Relaxed structures from a DFT study of F at the coincidence interface of Rh(111) with Si-terminated 3C-SiC(111)

They can include metastable forms and reference structures, such as a clean host or a free molecule. Learned potentials proposed many of the starting structures, and made any amorphous part.

A periodic cell (C36FRh84Si36), relaxed in r2SCAN with the first 30 atoms held:
157
Lattice="8.0618 4.6545 0 -8.0618 4.6545 0 0 0 25.4217" pbc="T T T"
Si -5.378 3.107 21.382
Si -0.003 3.106 21.382
Si 5.372 3.107 21.382
Si -2.696 4.651 21.382
Si 2.679 4.651 21.382
Si 8.053 4.651 21.382
Si -5.375 6.2 21.382
Si 0 6.201 21.382
Si 5.374 6.201 21.382
C -4.483 4.653 21.872
C 0.892 4.653 21.872
C 6.267 4.653 21.872
C 0.892 1.55 22.005
C -1.796 3.102 22.023
C 3.579 3.101 22.023
C -1.795 6.204 22.005
C 3.579 6.204 22.005
C 0.892 7.756 22.023
Rh -3.145 2.312 23.864
Rh -0.437 2.327 23.864
Rh 2.23 2.311 23.864
Rh -7.18 4.664 23.864
Rh -4.483 4.653 23.932
Rh -1.805 4.665 23.864
Rh 0.892 4.653 23.932
Rh 3.57 4.665 23.864
Rh 6.267 4.653 23.932
Rh -3.124 6.982 23.864
Rh -0.458 6.966 23.864
Rh 2.251 6.982 23.864
Rh -1.8 1.564 0.648
Rh 0.89 1.553 0.589
Rh -5.836 3.869 0.644
Rh -3.125 3.876 0.644
Rh -0.461 3.869 0.648
Rh 2.249 3.876 0.648
Rh 4.913 3.868 0.649
Rh -4.487 6.218 0.643
Rh -1.795 6.208 0.589
Rh 0.888 6.218 0.648
Rh 3.579 6.205 0.589
Rh -0.438 8.531 0.649
Rh -0.451 0.779 2.809
Rh -4.482 3.104 2.807
Rh -1.803 3.107 2.829
Rh 0.891 3.103 2.809
Rh 3.58 3.093 2.829
Rh -5.827 5.431 2.807
Rh -3.138 5.432 2.807
Rh -0.452 5.432 2.81
Rh 2.237 5.431 2.81
Rh 4.921 5.43 2.809
Rh -1.793 7.757 2.808
Rh 0.9 7.762 2.829
Rh -3.141 2.326 5
Rh -0.459 2.331 4.999
Rh 2.231 2.333 5
Rh 3.581 4.649 4.999
Rh -7.172 4.66 5.001
Rh -4.483 4.655 5.007
Rh -1.79 4.658 4.999
Rh 0.892 4.656 5.012
Rh 6.266 4.655 5.009
Rh -3.135 6.983 5.001
Rh -0.445 6.989 4.998
Rh 2.235 6.977 4.999
Rh -1.795 1.559 7.191
Rh 0.86 1.571 7.175
Rh -5.824 3.894 7.188
Rh -3.151 3.877 7.187
Rh -0.46 3.892 7.193
Rh 2.231 3.87 7.192
Rh 4.919 3.879 7.192
Rh -4.473 6.2 7.188
Rh -1.764 6.228 7.175
Rh 0.905 6.211 7.192
Rh 3.581 6.171 7.175
Rh -0.448 8.534 7.192
Rh -4.495 2.887 9.287
Rh -2.942 5.53 9.288
Rh -6.01 5.552 9.288
Rh -0.496 0.764 9.402
Rh -1.809 3.113 9.375
Rh 0.871 3.149 9.406
Rh 3.579 3.091 9.373
Rh -0.403 5.429 9.407
Rh 2.208 5.393 9.406
Rh 4.958 5.401 9.401
Rh -1.785 7.805 9.401
Rh 0.906 7.768 9.375
F -4.483 4.661 10.388
Rh -3.135 2.306 11.604
Rh 2.235 2.318 11.598
Rh -0.451 2.358 11.583
Rh 3.557 4.645 11.584
Rh -7.195 4.667 11.603
Rh -1.806 4.666 11.596
Rh -3.119 7.003 11.604
Rh -0.429 6.974 11.584
Rh 2.25 6.992 11.596
Rh 0.893 4.659 11.718
Rh 6.267 4.658 11.685
Rh -4.482 4.66 12.351
Si -2.718 1.6 13.813
Si -0.033 3.052 13.808
Si -8.01 4.652 13.814
Si 2.741 4.654 13.807
Si -0.034 6.256 13.807
Si -2.72 7.709 13.815
Si 2.64 1.624 13.888
Si -2.607 4.654 13.887
Si 2.642 7.684 13.888
C 0.892 4.654 14.353
C 6.266 4.654 14.362
C 0.878 1.553 14.529
C -1.786 3.093 14.529
C 3.582 3.115 14.53
C -4.483 4.653 14.476
C -1.787 6.215 14.528
C 3.583 6.192 14.528
C 0.879 7.753 14.529
Si 0.892 4.653 16.322
Si 6.266 4.654 16.328
Si 0.886 1.55 16.39
Si -1.794 3.098 16.389
Si 3.582 3.106 16.39
Si -4.483 4.654 16.354
Si -1.793 6.209 16.389
Si 3.582 6.201 16.389
Si 0.887 7.757 16.389
C -0.907 1.537 16.986
C -3.592 3.11 16.988
C 1.78 3.113 16.978
C -6.265 4.654 16.988
C -0.886 4.654 16.978
C 4.49 4.654 16.986
C -3.591 6.197 16.989
C 1.781 6.193 16.978
C -0.908 7.769 16.986
Si -0.905 1.541 18.873
Si -3.591 3.107 18.874
Si 1.782 3.11 18.869
Si -6.268 4.654 18.874
Si -0.89 4.654 18.869
Si 4.485 4.654 18.873
Si -3.59 6.199 18.874
Si 1.783 6.196 18.869
Si -0.905 7.765 18.873
C -2.697 1.562 19.485
C 2.676 1.564 19.482
C -0.012 3.089 19.48
C -8.052 4.652 19.485
C -2.676 4.652 19.482
C 2.698 4.652 19.48
C -0.01 6.218 19.48
C -2.699 7.745 19.485
C 2.675 7.744 19.482

A periodic cell (C36FRh83Si36), relaxed in r2SCAN with the first 30 atoms held:
156
Lattice="8.0618 4.6545 0 -8.0618 4.6545 0 0 0 25.4217" pbc="T T T"
Si -5.378 3.107 21.382
Si -0.003 3.106 21.382
Si 5.372 3.107 21.382
Si -2.696 4.651 21.382
Si 2.679 4.651 21.382
Si 8.053 4.651 21.382
Si -5.375 6.2 21.382
Si 0 6.201 21.382
Si 5.374 6.201 21.382
C -4.483 4.653 21.872
C 0.892 4.653 21.872
C 6.267 4.653 21.872
C 0.892 1.55 22.005
C -1.796 3.102 22.023
C 3.579 3.101 22.023
C -1.795 6.204 22.005
C 3.579 6.204 22.005
C 0.892 7.756 22.023
Rh -3.145 2.312 23.864
Rh -0.437 2.327 23.864
Rh 2.23 2.311 23.864
Rh -7.18 4.664 23.864
Rh -4.483 4.653 23.932
Rh -1.805 4.665 23.864
Rh 0.892 4.653 23.932
Rh 3.57 4.665 23.864
Rh 6.267 4.653 23.932
Rh -3.124 6.982 23.864
Rh -0.458 6.966 23.864
Rh 2.251 6.982 23.864
Rh 0.891 1.55 0.598
Rh -1.797 6.206 0.595
Rh 3.579 6.205 0.598
Rh -1.799 1.563 0.662
Rh -5.836 3.866 0.663
Rh -3.125 3.874 0.663
Rh -0.461 3.868 0.664
Rh 2.249 3.874 0.66
Rh 4.913 3.867 0.661
Rh -4.488 6.217 0.661
Rh 0.887 6.216 0.663
Rh -0.438 8.529 0.663
Rh -0.457 0.771 2.843
Rh -4.481 3.107 2.842
Rh 0.892 3.1 2.825
Rh -5.829 5.429 2.829
Rh -3.135 5.43 2.828
Rh -0.447 5.425 2.842
Rh 2.237 5.43 2.826
Rh 4.92 5.429 2.827
Rh -1.794 7.751 2.827
Rh -1.794 3.1 2.861
Rh 3.58 3.099 2.858
Rh 0.892 7.754 2.86
Rh -3.137 2.323 5.038
Rh -0.449 2.322 5.039
Rh 2.236 2.32 5.025
Rh -7.164 4.651 5.037
Rh -4.48 4.652 5.041
Rh -1.794 4.652 5.037
Rh 3.587 4.652 5.027
Rh 6.266 4.65 5.04
Rh -3.14 6.978 5.034
Rh -0.454 6.982 5.035
Rh 2.237 6.973 5.037
Rh 0.901 4.647 5.053
Rh -1.784 1.542 7.23
Rh -5.827 3.879 7.228
Rh -3.148 3.869 7.234
Rh -0.459 3.893 7.225
Rh 2.224 3.876 7.181
Rh 4.926 3.882 7.231
Rh -4.47 6.193 7.223
Rh 0.891 6.201 7.228
Rh -0.461 8.526 7.232
Rh 0.907 1.546 7.251
Rh -1.814 6.217 7.255
Rh 3.585 6.188 7.252
F 3.09 3.264 9.29
Rh -0.47 0.751 9.43
Rh -4.496 3.116 9.426
Rh -1.771 3.103 9.393
Rh 0.823 3.107 9.429
Rh -5.811 5.399 9.426
Rh -3.148 5.41 9.418
Rh -0.454 5.439 9.424
Rh 4.947 5.445 9.418
Rh 2.215 5.465 9.445
Rh 0.886 7.743 9.392
Rh -1.833 7.769 9.431
Rh -3.192 7.039 11.548
Rh -3.13 2.321 11.589
Rh -0.458 2.333 11.603
Rh 2.302 2.327 11.589
Rh 3.547 4.597 11.582
Rh -7.202 4.652 11.59
Rh -1.811 4.652 11.595
Rh -0.444 6.963 11.591
Rh 2.245 7.014 11.602
Rh 6.248 4.64 11.737
Rh -4.479 4.67 11.714
Rh 0.899 4.652 11.753
Si -2.721 1.605 13.802
Si 2.637 1.603 13.791
Si -0.038 3.06 13.806
Si -8.017 4.66 13.803
Si -2.643 4.656 13.802
Si 2.741 4.672 13.79
Si -0.034 6.258 13.803
Si -2.717 7.711 13.781
Si 2.652 7.718 13.808
C -4.491 4.662 14.345
C 0.891 4.661 14.343
C 6.261 4.658 14.345
C 0.885 1.556 14.502
C -1.801 3.108 14.505
C 3.576 3.108 14.483
C -1.802 6.212 14.49
C 3.577 6.213 14.501
C 0.886 7.763 14.503
Si -4.487 4.659 16.312
Si 0.89 4.658 16.311
Si 6.262 4.656 16.312
Si 0.888 1.554 16.364
Si -1.799 3.106 16.367
Si 3.577 3.106 16.354
Si -1.799 6.21 16.358
Si 3.576 6.21 16.363
Si 0.888 7.761 16.366
C -0.909 1.543 16.965
C -3.597 3.117 16.965
C 1.78 3.116 16.961
C -6.265 4.658 16.966
C -0.89 4.659 16.962
C 4.484 4.657 16.962
C -3.596 6.199 16.961
C 1.779 6.198 16.964
C -0.91 7.77 16.964
Si -0.906 1.544 18.859
Si -3.594 3.112 18.86
Si 1.782 3.112 18.858
Si -6.267 4.656 18.86
Si -0.892 4.656 18.858
Si 4.481 4.655 18.858
Si -3.593 6.2 18.857
Si 1.782 6.199 18.859
Si -0.906 7.765 18.859
C -2.7 1.565 19.474
C 2.675 1.565 19.474
C -0.013 3.092 19.473
C -8.053 4.654 19.474
C -2.678 4.655 19.473
C 2.696 4.654 19.474
C -0.012 6.219 19.474
C -2.701 7.746 19.474
C 2.674 7.746 19.475

A slab (C36FRh84Si36, net moment 4.3 μB), relaxed in r2SCAN with the first 30 atoms held:
157
Lattice="8.0618 4.6545 0 -8.0618 4.6545 0 0 0 36.14" pbc="T T F"
Si -5.377 3.107 14.035
Si -0.003 3.106 14.035
Si 5.372 3.107 14.035
Si -2.696 4.651 14.035
Si 2.679 4.651 14.035
Si 8.054 4.651 14.035
Si -5.374 6.2 14.035
Si 0 6.201 14.035
Si 5.375 6.201 14.035
C -4.483 4.653 14.525
C 0.892 4.653 14.525
C 6.267 4.653 14.525
C 0.892 1.55 14.658
C -1.795 3.102 14.677
C 3.579 3.101 14.677
C -1.795 6.204 14.658
C 3.579 6.204 14.658
C 0.892 7.756 14.677
Rh -3.145 2.312 16.517
Rh -0.436 2.327 16.517
Rh 2.23 2.311 16.517
Rh -7.179 4.664 16.517
Rh -1.804 4.665 16.517
Rh 3.57 4.665 16.517
Rh -3.123 6.982 16.517
Rh -0.457 6.966 16.517
Rh 2.251 6.982 16.517
Rh -4.483 4.653 16.585
Rh 0.892 4.653 16.585
Rh 6.267 4.653 16.585
F 2.681 7.752 4.899
Si 2.683 1.551 6.498
Si -0.004 3.1 6.497
Si 5.37 3.1 6.497
Si -2.69 4.652 6.498
Si 2.684 4.652 6.498
Si 8.059 4.653 6.498
Si -0.004 6.204 6.498
Si 5.371 6.205 6.498
Si 2.683 7.755 6.5
C 0.892 1.55 7.095
C -1.794 3.101 7.095
C 3.58 3.101 7.096
C -4.489 4.641 7.084
C 0.892 4.652 7.09
C 6.266 4.652 7.091
C -1.795 6.204 7.095
C 3.572 6.216 7.088
C 0.906 7.756 7.089
Si 0.892 1.55 9.002
Si -1.795 3.101 9.003
Si 3.579 3.101 9.002
Si -4.482 4.653 8.994
Si 0.892 4.653 8.998
Si 6.267 4.653 8.997
Si -1.795 6.204 9.001
Si 3.579 6.204 8.998
Si 0.892 7.756 8.999
C -0.901 1.547 9.611
C -3.588 3.104 9.611
C 1.786 3.103 9.611
C -6.271 4.653 9.611
C -0.897 4.653 9.61
C 4.477 4.654 9.608
C -3.588 6.2 9.608
C 1.787 6.201 9.611
C -0.9 7.758 9.608
Si -0.9 1.547 11.513
Si -3.588 3.103 11.513
Si 1.786 3.103 11.513
Si -6.271 4.653 11.513
Si -0.897 4.653 11.513
Si 4.478 4.654 11.512
Si -3.588 6.201 11.512
Si 1.787 6.202 11.513
Si -0.9 7.758 11.512
C -2.696 1.56 12.121
C 2.679 1.56 12.121
C -0.01 3.092 12.121
C -8.054 4.652 12.121
C -2.68 4.652 12.121
C 2.695 4.652 12.121
C -0.008 6.214 12.121
C -2.697 7.747 12.119
C 2.677 7.746 12.121
Rh 0.888 1.547 18.67
Rh -1.802 1.561 18.736
Rh -5.839 3.866 18.736
Rh -3.129 3.871 18.736
Rh -0.464 3.866 18.735
Rh 2.246 3.871 18.736
Rh 4.91 3.866 18.735
Rh -4.489 6.216 18.736
Rh -1.799 6.202 18.67
Rh 0.885 6.216 18.737
Rh 3.576 6.202 18.67
Rh -0.441 8.525 18.736
Rh -0.457 0.771 20.903
Rh -4.489 3.096 20.904
Rh -1.801 3.097 20.933
Rh 0.886 3.096 20.904
Rh 3.573 3.097 20.933
Rh -5.834 5.425 20.904
Rh -3.144 5.425 20.903
Rh -0.46 5.425 20.904
Rh 2.23 5.425 20.903
Rh 4.915 5.425 20.904
Rh -1.801 7.75 20.904
Rh 0.886 7.752 20.933
Rh -3.149 2.321 23.107
Rh -0.459 2.318 23.107
Rh 2.226 2.321 23.107
Rh -7.176 4.649 23.108
Rh -4.49 4.648 23.11
Rh -1.802 4.649 23.108
Rh 0.884 4.647 23.11
Rh 3.573 4.649 23.108
Rh 6.259 4.648 23.11
Rh -3.146 6.973 23.107
Rh -0.462 6.975 23.107
Rh 2.228 6.973 23.107
Rh -1.805 1.542 25.315
Rh 0.882 1.543 25.309
Rh -5.836 3.871 25.315
Rh -3.15 3.87 25.315
Rh -0.462 3.871 25.315
Rh 2.224 3.87 25.315
Rh 4.913 3.871 25.315
Rh -4.492 6.197 25.315
Rh -1.805 6.198 25.309
Rh 0.882 6.197 25.315
Rh 3.569 6.198 25.309
Rh -0.463 8.525 25.315
Rh -0.46 0.768 27.492
Rh -4.493 3.094 27.493
Rh -1.805 3.095 27.493
Rh 0.882 3.094 27.493
Rh 3.569 3.095 27.494
Rh -5.837 5.423 27.492
Rh -3.148 5.422 27.492
Rh -0.462 5.423 27.492
Rh 2.227 5.422 27.492
Rh 4.912 5.423 27.492
Rh -1.806 7.748 27.493
Rh 0.882 7.749 27.493
Rh -3.153 2.316 29.646
Rh -0.463 2.317 29.646
Rh 2.222 2.316 29.646
Rh -7.183 4.646 29.646
Rh -4.495 4.645 29.645
Rh -1.809 4.646 29.646
Rh 0.879 4.645 29.645
Rh 3.566 4.646 29.646
Rh 6.254 4.645 29.645
Rh -3.151 6.971 29.646
Rh -0.466 6.971 29.646
Rh 2.224 6.971 29.646

A slab (C36FRh84Si36, net moment 8.6 μB), relaxed in r2SCAN with the first 30 atoms held:
157
Lattice="8.0618 4.6545 0 -8.0618 4.6545 0 0 0 36.14" pbc="T T F"
Si -5.377 3.107 14.035
Si -0.003 3.106 14.035
Si 5.372 3.107 14.035
Si -2.696 4.651 14.035
Si 2.679 4.651 14.035
Si 8.054 4.651 14.035
Si -5.374 6.2 14.035
Si 0 6.201 14.035
Si 5.375 6.201 14.035
C -4.483 4.653 14.525
C 0.892 4.653 14.525
C 6.267 4.653 14.525
C 0.892 1.55 14.658
C -1.795 3.102 14.677
C 3.579 3.101 14.677
C -1.795 6.204 14.658
C 3.579 6.204 14.658
C 0.892 7.756 14.677
Rh -3.145 2.312 16.517
Rh -0.436 2.327 16.517
Rh 2.23 2.311 16.517
Rh -7.179 4.664 16.517
Rh -1.804 4.665 16.517
Rh 3.57 4.665 16.517
Rh -3.123 6.982 16.517
Rh -0.457 6.966 16.517
Rh 2.251 6.982 16.517
Rh -4.483 4.653 16.585
Rh 0.892 4.653 16.585
Rh 6.267 4.653 16.585
Si 2.683 1.55 6.496
Si -0.004 3.1 6.496
Si 5.37 3.1 6.496
Si -2.69 4.652 6.496
Si 2.685 4.653 6.496
Si 8.059 4.653 6.496
Si -0.004 6.205 6.496
Si 5.371 6.205 6.496
Si 2.683 7.755 6.496
C 0.892 1.55 7.093
C -1.795 3.101 7.094
C 3.579 3.101 7.094
C -4.482 4.653 7.089
C 0.892 4.653 7.089
C 6.267 4.653 7.089
C -1.795 6.204 7.093
C 3.579 6.204 7.093
C 0.892 7.756 7.094
Si 0.892 1.55 9.001
Si -1.795 3.101 9.002
Si 3.579 3.101 9.002
Si -4.482 4.653 8.996
Si 0.892 4.653 8.996
Si 6.267 4.653 8.996
Si -1.795 6.204 9.001
Si 3.579 6.204 9.001
Si 0.892 7.756 9.002
C -0.9 1.547 9.61
C -3.588 3.104 9.61
C 1.786 3.103 9.61
C -6.271 4.653 9.61
C -0.896 4.653 9.61
C 4.478 4.653 9.61
C -3.588 6.201 9.61
C 1.787 6.201 9.61
C -0.901 7.758 9.61
Si -0.9 1.547 11.513
Si -3.588 3.103 11.513
Si 1.786 3.103 11.513
Si -6.271 4.653 11.513
Si -0.897 4.653 11.513
Si 4.478 4.653 11.513
Si -3.588 6.202 11.513
Si 1.787 6.202 11.513
Si -0.901 7.758 11.513
C -2.695 1.56 12.121
C 2.679 1.56 12.121
C -0.01 3.092 12.121
C -8.054 4.652 12.121
C -2.68 4.651 12.121
C 2.695 4.652 12.121
C -0.008 6.214 12.121
C -2.697 7.746 12.121
C 2.677 7.746 12.121
Rh -1.8 1.565 18.736
Rh 0.89 1.55 18.669
Rh -5.835 3.869 18.736
Rh -3.127 3.874 18.738
Rh -0.462 3.869 18.736
Rh 2.248 3.874 18.736
Rh 4.913 3.869 18.735
Rh -4.487 6.218 18.737
Rh -1.797 6.204 18.67
Rh 0.887 6.219 18.735
Rh 3.578 6.205 18.67
Rh -0.439 8.528 18.736
Rh -0.452 0.776 20.901
Rh -4.486 3.1 20.906
Rh -1.795 3.102 20.935
Rh 0.891 3.101 20.902
Rh 3.578 3.103 20.932
Rh -5.83 5.43 20.904
Rh -3.139 5.433 20.905
Rh -0.454 5.431 20.904
Rh 2.235 5.431 20.901
Rh 4.919 5.429 20.904
Rh -1.796 7.755 20.902
Rh 0.89 7.757 20.932
Rh -3.143 2.329 23.107
Rh -0.456 2.327 23.104
Rh 2.234 2.327 23.109
Rh -7.168 4.655 23.109
Rh -4.484 4.655 23.11
Rh -1.795 4.656 23.107
Rh 0.888 4.654 23.112
Rh 3.579 4.659 23.109
Rh 6.265 4.657 23.112
Rh -3.14 6.977 23.104
Rh -0.458 6.982 23.109
Rh 2.237 6.982 23.104
Rh -1.798 1.547 25.319
Rh 0.887 1.554 25.303
Rh -5.833 3.883 25.318
Rh -3.142 3.88 25.307
Rh -0.45 3.883 25.318
Rh 2.232 3.88 25.314
Rh 4.92 3.877 25.308
Rh -4.49 6.208 25.319
Rh -1.793 6.209 25.313
Rh 0.892 6.208 25.309
Rh 3.577 6.202 25.313
Rh -0.456 8.534 25.314
Rh -0.446 0.778 27.484
Rh -4.484 3.105 27.476
Rh -1.798 3.105 27.477
Rh 0.892 3.099 27.484
Rh 3.58 3.11 27.485
Rh -5.807 5.42 27.534
Rh -3.14 5.431 27.476
Rh -0.475 5.421 27.535
Rh 2.229 5.433 27.484
Rh 4.921 5.456 27.534
Rh -1.801 7.763 27.484
Rh 0.887 7.754 27.485
Rh -0.432 2.314 29.631
Rh 2.232 2.341 29.646
Rh -7.184 4.648 29.647
Rh 0.898 4.646 29.646
Rh 3.561 4.653 29.647
Rh 6.275 4.651 29.645
Rh -3.141 7.01 29.631
Rh -0.46 6.996 29.646
Rh 2.209 6.967 29.631
Rh -3.143 2.288 29.656
Rh -4.521 4.676 29.657
Rh -1.767 4.675 29.657
F -3.153 3.885 31.217

A slab (C36FRh83Si36, net moment 3.1 μB), relaxed in r2SCAN with the first 30 atoms held:
156
Lattice="8.0618 4.6545 0 -8.0618 4.6545 0 0 0 36.14" pbc="T T F"
Si -5.377 3.107 14.035
Si -0.003 3.106 14.035
Si 5.372 3.107 14.035
Si -2.696 4.651 14.035
Si 2.679 4.651 14.035
Si 8.054 4.651 14.035
Si -5.374 6.2 14.035
Si 0 6.201 14.035
Si 5.375 6.201 14.035
C -4.483 4.653 14.525
C 0.892 4.653 14.525
C 6.267 4.653 14.525
C 0.892 1.55 14.658
C -1.795 3.102 14.677
C 3.579 3.101 14.677
C -1.795 6.204 14.658
C 3.579 6.204 14.658
C 0.892 7.756 14.677
Rh -3.145 2.312 16.517
Rh -0.436 2.327 16.517
Rh 2.23 2.311 16.517
Rh -7.179 4.664 16.517
Rh -1.804 4.665 16.517
Rh 3.57 4.665 16.517
Rh -3.123 6.982 16.517
Rh -0.457 6.966 16.517
Rh 2.251 6.982 16.517
Rh -4.483 4.653 16.585
Rh 0.892 4.653 16.585
Rh 6.267 4.653 16.585
F 2.682 1.553 4.899
Si 2.683 1.55 6.5
Si -0.004 3.101 6.499
Si 5.371 3.1 6.498
Si -2.69 4.653 6.498
Si 2.684 4.653 6.499
Si -0.004 6.205 6.498
Si 5.37 6.205 6.497
Si 2.683 7.755 6.498
Si -0.003 9.306 6.498
C 0.906 1.55 7.089
C -1.795 3.101 7.096
C 3.572 3.089 7.089
C -4.489 4.665 7.085
C 0.892 4.653 7.09
C 6.266 4.653 7.091
C -1.794 6.204 7.095
C 3.58 6.204 7.095
C 0.892 7.755 7.095
Si 0.892 1.55 8.999
Si -1.795 3.101 9.002
Si 3.579 3.101 8.999
Si -4.482 4.653 8.994
Si 0.892 4.653 8.998
Si 6.267 4.652 8.997
Si -1.795 6.204 9.002
Si 3.579 6.204 9.002
Si 0.892 7.756 9.003
C -0.899 1.547 9.608
C -3.589 3.105 9.608
C 1.786 3.104 9.611
C -6.271 4.653 9.611
C -0.897 4.653 9.611
C 4.477 4.652 9.608
C -3.588 6.202 9.611
C 1.787 6.202 9.611
C -0.901 7.758 9.61
Si -0.9 1.547 11.512
Si -3.588 3.104 11.512
Si 1.786 3.103 11.513
Si -6.271 4.653 11.513
Si -0.897 4.653 11.514
Si 4.477 4.653 11.512
Si -3.588 6.202 11.513
Si 1.787 6.202 11.514
Si -0.901 7.758 11.513
C -2.696 1.56 12.119
C 2.679 1.56 12.121
C -0.01 3.092 12.121
C -8.054 4.652 12.121
C -2.68 4.652 12.121
C 2.695 4.652 12.121
C -0.008 6.214 12.121
C -2.697 7.747 12.121
C 2.677 7.746 12.121
Rh 0.891 1.549 18.669
Rh -1.801 1.562 18.737
Rh -5.837 3.867 18.736
Rh -3.127 3.872 18.738
Rh -0.463 3.867 18.736
Rh 2.247 3.871 18.735
Rh 4.912 3.867 18.735
Rh -4.489 6.217 18.735
Rh -1.798 6.203 18.671
Rh 0.887 6.217 18.738
Rh 3.577 6.203 18.671
Rh -0.44 8.526 18.737
Rh -0.457 0.771 20.905
Rh -4.486 3.099 20.904
Rh -1.797 3.1 20.933
Rh 0.889 3.097 20.901
Rh 3.575 3.099 20.93
Rh -5.831 5.428 20.901
Rh -3.139 5.426 20.904
Rh -0.456 5.426 20.904
Rh 2.233 5.43 20.904
Rh 4.917 5.427 20.904
Rh -1.799 7.752 20.904
Rh 0.89 7.755 20.934
Rh -3.145 2.324 23.105
Rh -0.454 2.32 23.105
Rh 2.229 2.324 23.111
Rh -1.794 4.649 23.116
Rh 0.89 4.649 23.107
Rh 6.258 4.648 23.118
Rh -7.173 4.654 23.105
Rh -4.486 4.653 23.107
Rh 3.575 4.651 23.104
Rh -3.145 6.974 23.104
Rh -0.458 6.978 23.105
Rh 2.231 6.981 23.115
Rh -1.799 1.55 25.316
Rh 0.89 1.549 25.31
Rh -5.832 3.873 25.306
Rh -3.149 3.873 25.316
Rh -0.458 3.875 25.306
Rh 2.23 3.871 25.316
Rh 4.919 3.875 25.307
Rh -4.49 6.202 25.316
Rh -1.801 6.206 25.309
Rh 0.885 6.198 25.316
Rh 3.577 6.198 25.309
Rh -0.454 8.528 25.316
Rh -0.444 0.778 27.485
Rh -4.496 3.096 27.485
Rh -1.797 3.106 27.487
Rh 0.915 3.081 27.525
Rh 3.545 3.082 27.526
Rh -3.154 5.433 27.486
Rh -0.463 5.42 27.485
Rh 2.233 5.412 27.486
Rh 4.922 5.421 27.484
Rh -5.832 5.459 27.524
Rh -1.804 7.759 27.485
Rh 0.895 7.752 27.487
Rh -3.146 2.321 29.645
Rh -0.46 2.323 29.617
Rh -7.177 4.647 29.617
Rh -4.489 4.642 29.615
Rh -1.803 4.651 29.641
Rh 0.879 4.653 29.615
Rh 3.579 4.653 29.617
Rh 6.261 4.65 29.639
Rh -3.139 6.981 29.617
Rh -0.459 6.975 29.645
Rh 2.23 6.975 29.641
